Relaxed point defects in Ag2CdGeTe3Se (Cm)

Each is one defect in a periodic cell, named by the atoms that it adds and removes. Nearby atoms may have rearranged, and its site needn't be the most stable one. Unless it was free, the lattice is the bulk crystal's, which may come from another functional.

One interstitial Li atom (Ag12Cd6Ge6LiSe6Te18, charge -1, atomic moments summing to 1.3 μB), relaxed in r2SCAN+rVV10:
49
Lattice="-4.2892 -8.8463 6.2321 4.2892 -8.8463 -6.2321 8.7866 -4.4231 6.2556" pbc="T T T"
Se 4.199 -8.88 -4.694
Ge 2.262 -8.859 -3.234
Te 2.103 -10.956 -1.707
Te 2.133 -6.774 -1.681
Te 6.477 -11.197 -1.631
Ag 4.322 -15.324 -0.013
Ag 4.236 -11.254 -0.028
Ag 8.673 -10.853 -0.05
Ag 4.263 -6.558 0.014
Te 4.567 -17.652 1.444
Te 0.331 -13.27 1.364
Te 4.521 -8.912 1.37
Te 0.224 -4.386 1.41
Te 8.941 -13.16 1.451
Se -0.047 -8.821 1.502
Se 4.303 -13.278 1.598
Se 8.697 -8.831 1.631
Se 4.205 -4.468 1.561
Cd -1.994 -13.355 2.939
Cd 2.191 -8.853 2.936
Cd 2.169 -17.698 3.002
Ge 6.67 -17.693 3.027
Ge 2.355 -13.285 3.026
Cd 6.581 -13.289 3.029
Ge -1.99 -8.804 3.003
Ge 2.284 -4.436 3.031
Ge 6.604 -8.933 3.062
Te 6.608 -19.76 4.601
Te 6.568 -15.624 4.595
Te 2.183 -15.362 4.602
Te 2.125 -11.181 4.551
Te -2.059 -11.023 4.561
Te -2.124 -6.668 4.579
Te 6.48 -6.697 4.622
Te 2.229 -6.532 4.576
Te 6.532 -11.049 4.687
Ag 8.745 -6.507 6.147
Ag 4.362 -15.609 6.242
Ag 4.258 -10.902 6.197
Ag 8.771 -20.065 6.266
Ag 8.723 -15.34 6.255
Ag 8.745 -11.132 6.257
Ag 0.042 -11.179 6.363
Ag 4.293 -6.67 6.375
Te 4.56 -13.246 7.68
Se 4.297 -8.847 7.786
Li 4.457 -15.546 9.249
Cd 2.162 -13.217 9.242
Cd 6.614 -8.84 9.188

One interstitial Li atom (Ag12Cd6Ge6LiSe6Te18, charge -3), loosely relaxed in r2SCAN+rVV10:
49
Lattice="-4.2892 -8.8463 6.2321 4.2892 -8.8463 -6.2321 8.7866 -4.4231 6.2556" pbc="T T T"
Se 4.213 -8.826 -4.526
Cd 6.477 -8.876 -3.069
Ge 2.231 -8.832 -3.126
Te 6.627 -11.214 -1.565
Te 2.2 -10.969 -1.606
Te 2.216 -6.729 -1.538
Ag 4.343 -15.391 -0.066
Ag 4.417 -11.153 0.008
Ag 0.006 -10.868 0.04
Ag -0.028 -15.635 0.084
Ag 8.789 -10.917 0.167
Ag 4.345 -6.44 0.206
Te -0.417 -4.458 1.106
Te 4.462 -17.649 1.493
Te 0.147 -13.258 1.462
Se 4.123 -13.299 1.483
Te 4.605 -8.844 1.464
Te 8.861 -13.282 1.558
Se 8.619 -8.789 1.615
Se 0.049 -8.856 1.699
Se 4.436 -4.333 1.658
Ge 2.027 -4.392 2.716
Cd 6.354 -13.361 2.93
Ge 2.263 -13.289 3.016
Ge -1.933 -8.873 3.072
Cd 10.823 -8.855 3.07
Cd 2.345 -8.804 3.115
Ge 6.524 -17.808 3.16
Ge 6.661 -8.758 3.227
Te 6.571 -11.139 4.493
Te 6.635 -20.084 4.598
Te 6.662 -15.574 4.571
Te 2.197 -11.229 4.596
Te -2.16 -6.778 4.598
Te 2.286 -6.451 4.625
Te 6.57 -6.326 4.58
Te 2.202 -15.305 4.652
Te -2.15 -10.935 4.66
Li 4.454 -4.399 4.675
Ag 4.454 -15.653 6.189
Ag 8.714 -11.359 6.191
Ag 4.416 -10.895 6.177
Ag 0.025 -11.153 6.315
Ag 8.71 -6.39 6.295
Ag 4.428 -6.782 6.37
Te 4.989 -13.268 7.531
Se 4.131 -8.923 7.827
Cd 2.586 -13.251 8.842
Cd 6.37 -8.848 9.234

One interstitial Li atom (Ag12Cd6Ge6LiSe6Te18, charge -2, atomic moments summing to 0.7 μB), relaxed in r2SCAN+rVV10:
49
Lattice="-4.2892 -8.8463 6.2321 4.2892 -8.8463 -6.2321 8.7866 -4.4231 6.2556" pbc="T T T"
Se 4.213 -8.866 -4.658
Ge 2.251 -8.854 -3.239
Te 2.128 -10.947 -1.72
Te 2.166 -6.785 -1.683
Te 6.534 -11.203 -1.617
Ag 0.034 -15.661 -0.001
Ag 4.365 -15.303 0.021
Ag 4.278 -11.254 -0.041
Ag 8.735 -10.826 -0.027
Ag 0.018 -6.711 0.043
Ag 4.297 -6.553 0.03
Te 4.488 -8.916 1.344
Te 0.347 -13.281 1.363
Te 0.203 -4.379 1.42
Te 4.554 -17.644 1.455
Te 8.916 -13.138 1.477
Se -0.006 -8.831 1.527
Se 4.313 -13.258 1.615
Se 8.76 -8.814 1.628
Se 4.174 -4.461 1.559
Cd -1.99 -13.361 2.934
Cd 2.223 -8.854 2.938
Cd 2.18 -17.7 3.03
Ge 2.358 -13.284 3.03
Ge -2.005 -8.808 2.986
Ge 2.263 -4.448 3.04
Cd 6.39 -4.369 3.035
Ge 6.672 -17.687 3.052
Cd 6.57 -13.283 3.072
Ge 6.608 -8.932 3.107
Te 6.651 -19.779 4.604
Te 6.625 -15.598 4.609
Te 2.218 -15.357 4.611
Te 2.163 -11.183 4.559
Te -2.022 -11.042 4.572
Te -2.072 -6.655 4.59
Te 2.265 -6.542 4.597
Te 6.588 -11.115 4.747
Te 6.532 -6.608 4.673
Ag 4.42 -15.613 6.236
Ag 4.305 -10.923 6.208
Ag 8.8 -6.483 6.174
Ag 8.767 -15.341 6.281
Ag 0.092 -11.164 6.376
Ag 4.348 -6.648 6.398
Te 4.469 -13.265 7.699
Se 4.285 -8.85 7.761
Cd 6.568 -8.844 9.18
Li 4.468 -15.535 9.27

One interstitial Li atom (Ag12Cd6Ge6LiSe6Te18, atomic moments summing to 0.6 μB), loosely relaxed in r2SCAN+rVV10:
49
Lattice="-4.2892 -8.8463 6.2321 4.2892 -8.8463 -6.2321 8.7866 -4.4231 6.2556" pbc="T T T"
Se 4.246 -8.878 -4.652
Ge 2.285 -8.859 -3.24
Te 2.094 -10.937 -1.687
Te 2.115 -6.795 -1.658
Te 6.479 -11.206 -1.624
Ag 4.293 -15.308 -0.006
Ag 4.225 -11.256 -0.017
Ag 8.658 -10.842 -0.022
Ag 4.242 -6.531 0.02
Te 4.569 -8.899 1.342
Te 4.621 -17.642 1.433
Te 0.366 -13.288 1.365
Te 8.973 -13.16 1.443
Te 0.279 -4.378 1.401
Se -0.025 -8.835 1.548
Se 4.344 -13.276 1.607
Se 4.264 -4.456 1.579
Se 8.719 -8.825 1.656
Cd 2.247 -17.7 3.022
Ge 6.709 -17.682 3.033
Cd -1.966 -13.36 2.96
Ge 2.398 -13.298 3.017
Cd 2.277 -8.86 2.972
Ge -1.953 -8.799 2.982
Ge 2.335 -4.428 3.031
Cd 6.638 -13.302 3.05
Ge 6.62 -8.938 3.071
Te -2.043 -10.924 4.549
Te 6.606 -19.734 4.624
Te 6.565 -15.626 4.614
Te 2.182 -15.346 4.609
Te 2.142 -11.215 4.556
Te -2.139 -6.742 4.564
Te 6.495 -6.701 4.636
Te 2.223 -6.516 4.578
Te 6.529 -11.051 4.692
Ag 4.251 -10.898 6.226
Ag 8.75 -6.483 6.168
Ag 8.753 -20.078 6.282
Ag 4.346 -15.609 6.261
Ag 8.699 -15.354 6.285
Ag 8.714 -11.137 6.299
Ag 0.057 -11.169 6.374
Ag 4.281 -6.668 6.388
Te 4.647 -13.247 7.711
Se 4.345 -8.846 7.803
Cd 6.666 -8.837 9.201
Li 4.461 -15.535 9.267
Cd 2.205 -13.194 9.299

One interstitial Li atom (Ag24Cd12Ge12LiSe12Te36, charge +1), relaxed in r2SCAN+rVV10:
97
Lattice="-0.0694 13.2694 -6.24 -8.5783 0 12.4643 8.856 0 12.4956" pbc="T T T"
Se -0.14 13.225 -4.677
Ge -2.064 13.265 -3.231
Te 2.12 10.929 -1.657
Te -2.225 11.199 -1.658
Ag -0.077 2.056 0.046
Ag -0.109 6.77 0.017
Ag -0.081 10.922 0.013
Te 0.294 4.423 1.396
Se -0.068 8.847 1.582
Se 4.255 13.264 1.577
Cd -2.082 4.428 2.974
Ge 2.352 4.424 3.023
Ge -1.987 8.848 3.023
Cd 2.241 8.828 2.992
Te -2.143 2.078 4.569
Te 2.178 2.348 4.582
Te 2.18 6.493 4.598
Te -2.162 6.773 4.584
Te -2.149 10.934 4.578
Te 6.475 10.922 4.585
Te -6.41 11.209 4.572
Te 2.195 11.184 4.587
Ag -4.346 2.098 6.226
Ag -4.371 6.758 6.24
Ag 4.304 2.08 6.261
Ag -0.018 2.353 6.261
Ag -0.03 6.493 6.269
Ag 4.305 6.754 6.286
Ag -4.266 10.901 6.34
Ag -0.009 11.2 6.265
Ag 4.251 10.943 6.357
Te 0.359 0 7.641
Te -3.988 4.422 7.648
Te 4.709 4.407 7.667
Te 0.352 8.848 7.651
Se -4.328 0.022 7.801
Se 0.005 4.422 7.838
Se -4.35 8.808 7.841
Se 4.356 8.831 7.852
Cd -2.001 0.019 9.225
Ge -6.231 0.059 9.244
Cd 6.583 0.106 9.245
Cd -6.365 4.448 9.21
Cd 2.326 4.424 9.242
Cd -2.014 8.838 9.237
Ge -6.301 8.855 9.242
Cd 6.701 8.855 9.235
Ge 2.406 0.002 9.278
Ge -1.923 4.424 9.267
Ge 6.782 4.432 9.272
Ge 2.416 8.847 9.27
Ge -1.934 13.26 9.259
Te -6.454 2.104 10.829
Te 2.244 2.076 10.844
Te -2.088 2.352 10.833
Te -2.104 6.497 10.84
Te 6.615 6.507 10.833
Te -6.484 6.784 10.81
Te 2.276 6.776 10.84
Te 2.275 10.926 10.836
Te -2.093 11.19 10.832
Te 6.629 2.389 10.884
Ag 0.038 2.096 12.525
Ag -4.298 2.363 12.481
Ag 4.382 2.364 12.504
Ag -4.34 6.468 12.461
Ag 4.414 6.477 12.511
Ag 0.064 6.787 12.469
Ag 0.068 10.913 12.479
Ag -4.315 11.19 12.469
Ag 4.424 11.211 12.495
Te -3.972 8.825 13.849
Te -3.939 0.021 13.892
Te 4.782 0.028 13.905
Te 0.414 4.452 13.901
Te 4.829 8.848 13.864
Se 0.068 0.006 14.074
Se -4.288 4.426 14.065
Se 4.419 4.422 14.099
Se 0.066 8.85 14.145
Cd -6.332 0.006 15.445
Cd 2.397 -0.001 15.468
Cd -1.968 4.395 15.464
Ge 2.482 4.415 15.515
Ge -1.961 8.78 15.508
Cd 2.537 8.755 15.498
Li 0.188 11.018 15.488
Te -2.059 2.059 17.068
Te 2.342 2.338 17.079
Te 2.315 6.469 17.114
Te -2.052 6.735 17.099
Ag 0.134 11.179 18.641
Ag 0.098 2.395 18.673
Ag 0.095 6.488 18.769
Te 0.492 8.861 20.11
Te 0.488 0.028 20.158
Se 0.145 4.399 20.32
